Relaxed structures from a DFT study of an adatom of Al on free-standing monolayer 1T-PtSe2

They can include metastable forms and reference structures, such as a clean host or a free molecule. Learned potentials proposed many of the starting structures, and made any amorphous part.

A slab (AlPt25Se50, charge -1), relaxed in rev-vdW-DF2:
76
Lattice="18.5935 0 0 -9.2967 16.1024 0 0 0 19" pbc="T T F"
Se 16.446 1.24 7.548
Se 9.274 1.088 7.71
Se 12.942 1.092 7.673
Se 7.406 4.301 7.746
Se 11.091 4.331 7.687
Se 14.822 4.349 7.672
Se -1.854 7.513 7.742
Se 9.275 7.538 7.746
Se 12.992 7.527 7.71
Se 1.863 13.952 7.741
Se 5.526 1.048 7.832
Se 0.015 4.253 7.783
Se 3.708 4.268 7.792
Se 1.864 7.501 7.753
Se 5.569 7.519 7.751
Se -3.71 10.75 7.803
Se 0.011 10.729 7.755
Se 3.733 10.737 7.752
Se 7.454 10.756 7.791
Se 11.153 10.793 7.831
Se -1.868 13.941 7.803
Se 5.62 13.963 7.783
Se 1.895 0.976 7.963
Se -5.559 13.945 7.953
Se 9.399 13.974 7.962
Pt 11.134 0.009 9.044
Pt 14.8 0.052 9.037
Pt 18.473 0.07 9.047
Pt 9.274 3.23 9.047
Pt 12.974 3.244 8.99
Pt 16.652 3.259 9.038
Pt 11.137 6.456 9.047
Pt 14.856 6.455 9.044
Pt 5.566 3.213 9.122
Pt 0 6.427 9.075
Pt 3.716 6.434 9.088
Pt 7.425 6.448 9.074
Pt -1.841 9.648 9.089
Pt -5.568 9.654 9.103
Pt 1.871 9.655 9.075
Pt 5.583 9.667 9.088
Pt 9.297 9.675 9.122
Pt 0.021 12.873 9.089
Pt 3.73 12.889 9.075
Pt -1.847 16.097 9.103
Pt 1.876 3.2 9.156
Pt -3.674 12.856 9.193
Pt 7.464 12.877 9.155
Pt -7.375 12.839 9.304
Pt -5.51 16.07 9.305
Se 11.142 2.164 10.346
Se 14.795 2.193 10.338
Se 12.994 5.371 10.346
Se 7.454 2.147 10.414
Se -0.076 2.203 10.444
Se -1.887 5.39 10.394
Se 1.855 5.382 10.424
Se 5.581 5.375 10.416
Se 9.29 5.371 10.383
Se -3.705 8.573 10.41
Se 0.016 8.573 10.399
Se 3.724 8.585 10.403
Se 7.432 8.581 10.416
Se 11.165 8.573 10.414
Se 1.881 11.803 10.399
Se 5.563 11.805 10.424
Se 0.02 15.025 10.41
Se 3.686 15.041 10.394
Se 7.35 15.066 10.444
Se 3.74 2.177 10.527
Se -5.486 11.72 10.544
Se -1.79 11.768 10.452
Se 9.282 11.776 10.526
Se -3.596 14.994 10.544
Se -6.829 14.677 10.973
Al -8.928 15.889 11.452

A slab (AlPt25Se50, charge -2, net moment 1 μB), relaxed in r2SCAN+rVV10:
76
Lattice="18.4222 0 0 -9.2111 15.9541 0 0 0 19" pbc="T T F"
Se 12.647 1.174 7.689
Se 10.947 4.309 7.74
Se 9.151 1.052 7.814
Se 7.302 4.278 7.819
Se 9.151 7.446 7.818
Se 12.89 7.429 7.837
Se 5.484 1.067 7.87
Se 14.779 4.203 7.935
Se 3.723 4.312 7.852
Se -1.827 7.417 7.931
Se 5.496 7.488 7.911
Se -3.667 10.608 7.893
Se 0.016 10.617 7.916
Se 11.055 10.626 7.921
Se -1.842 13.807 7.88
Se 1.882 13.802 7.923
Se 1.816 7.427 7.958
Se 3.703 10.664 7.996
Se 7.338 10.696 7.997
Se -5.539 13.796 7.953
Se 1.744 1.029 8.101
Se -0.054 4.175 8.086
Se 9.213 13.685 8.067
Se 16.635 0.99 8.211
Se 5.638 13.898 8.219
Pt 9.172 3.197 9.111
Pt 12.79 3.229 9.118
Pt 11.018 6.378 9.131
Pt 11 0.013 9.172
Pt 5.486 3.188 9.201
Pt 7.337 6.38 9.183
Pt 14.722 6.367 9.217
Pt 9.211 9.544 9.22
Pt 12.912 9.53 9.205
Pt -1.834 9.554 9.236
Pt -3.664 12.735 9.229
Pt 0.006 12.757 9.222
Pt -1.866 15.95 9.18
Pt 1.835 3.172 9.333
Pt -0.011 6.363 9.304
Pt 3.667 6.377 9.255
Pt 1.842 9.57 9.271
Pt 5.518 9.578 9.309
Pt -7.321 12.704 9.337
Pt 3.696 12.784 9.341
Pt -5.503 15.928 9.276
Pt 14.601 0.097 9.351
Pt 16.527 3.212 9.434
Pt 7.428 12.696 9.5
Pt -9.085 15.819 9.559
Se 10.983 2.153 10.444
Se 7.359 2.128 10.482
Se 5.522 5.304 10.534
Se 9.193 5.303 10.454
Se 12.833 5.322 10.481
Se -3.684 8.489 10.547
Se 11.06 8.46 10.506
Se -1.826 11.686 10.549
Se -0.029 14.894 10.527
Se 3.706 2.113 10.585
Se 1.853 5.301 10.61
Se -1.887 5.372 10.64
Se -0.004 8.515 10.59
Se 3.665 8.49 10.613
Se 7.383 8.474 10.557
Se -5.448 11.621 10.587
Se 1.815 11.702 10.587
Se -3.645 14.858 10.558
Se 3.578 14.964 10.588
Se 9.321 11.551 10.685
Se 5.492 11.671 10.722
Se -7.185 14.791 10.716
Se 14.574 2.234 10.755
Al 16.413 0.572 10.88
Se -0.21 2.217 11.056
Se 8.024 14.378 11.311

A slab (AlPt25Se50, charge -2, net moment 1 μB), relaxed in rev-vdW-DF2:
76
Lattice="18.5935 0 0 -9.2967 16.1024 0 0 0 19" pbc="T T F"
Se 16.467 1.228 7.548
Se 12.914 1.109 7.647
Se 14.795 4.364 7.648
Se 9.269 1.089 7.713
Se 7.405 4.296 7.75
Se 11.094 4.33 7.671
Se -1.854 7.508 7.737
Se 9.278 7.542 7.75
Se 12.988 7.531 7.713
Se 0.015 10.726 7.75
Se 1.868 13.954 7.737
Se 5.53 1.062 7.838
Se 0.025 4.245 7.794
Se 3.707 4.267 7.81
Se 1.868 7.498 7.76
Se 5.57 7.519 7.77
Se -3.714 10.743 7.799
Se 3.738 10.736 7.76
Se 7.456 10.759 7.811
Se 11.142 10.782 7.838
Se -1.864 13.947 7.799
Se 5.634 13.957 7.794
Se 1.898 0.971 7.978
Se -5.557 13.943 7.965
Se 9.405 13.974 7.98
Pt 11.137 0.01 9.039
Pt 14.803 0.052 9.026
Pt 9.275 3.235 9.048
Pt 12.97 3.247 8.983
Pt 16.653 3.257 9.027
Pt 11.132 6.452 9.048
Pt 14.856 6.453 9.039
Pt 18.461 0.077 9.052
Pt 5.57 3.218 9.138
Pt 0.001 6.421 9.079
Pt 3.714 6.433 9.104
Pt 7.423 6.449 9.087
Pt -1.84 9.646 9.083
Pt -5.57 9.661 9.107
Pt 1.871 9.655 9.078
Pt 5.583 9.67 9.104
Pt 9.295 9.669 9.138
Pt 0.023 12.873 9.083
Pt 3.736 12.891 9.079
Pt -1.856 16.096 9.108
Pt 1.878 3.192 9.177
Pt -3.67 12.854 9.194
Pt 7.472 12.879 9.178
Pt -7.367 12.849 9.32
Pt -5.515 16.058 9.32
Se 11.144 2.164 10.341
Se 14.789 2.196 10.323
Se 12.994 5.37 10.342
Se 7.455 2.142 10.422
Se -1.89 5.38 10.385
Se 1.854 5.38 10.441
Se 5.571 5.372 10.44
Se 9.287 5.373 10.387
Se -3.702 8.572 10.404
Se 0.014 8.572 10.398
Se 3.72 8.587 10.414
Se 7.43 8.592 10.44
Se 11.17 8.575 10.422
Se -1.784 11.765 10.446
Se 1.88 11.805 10.398
Se 5.565 11.807 10.442
Se 0.022 15.023 10.404
Se 3.693 15.049 10.384
Se -0.066 2.193 10.477
Se 3.744 2.17 10.543
Se 9.289 11.775 10.544
Se 7.365 15.063 10.478
Se -5.485 11.722 10.553
Se -3.598 14.991 10.552
Se -6.851 14.69 11.03
Al -8.922 15.885 11.452
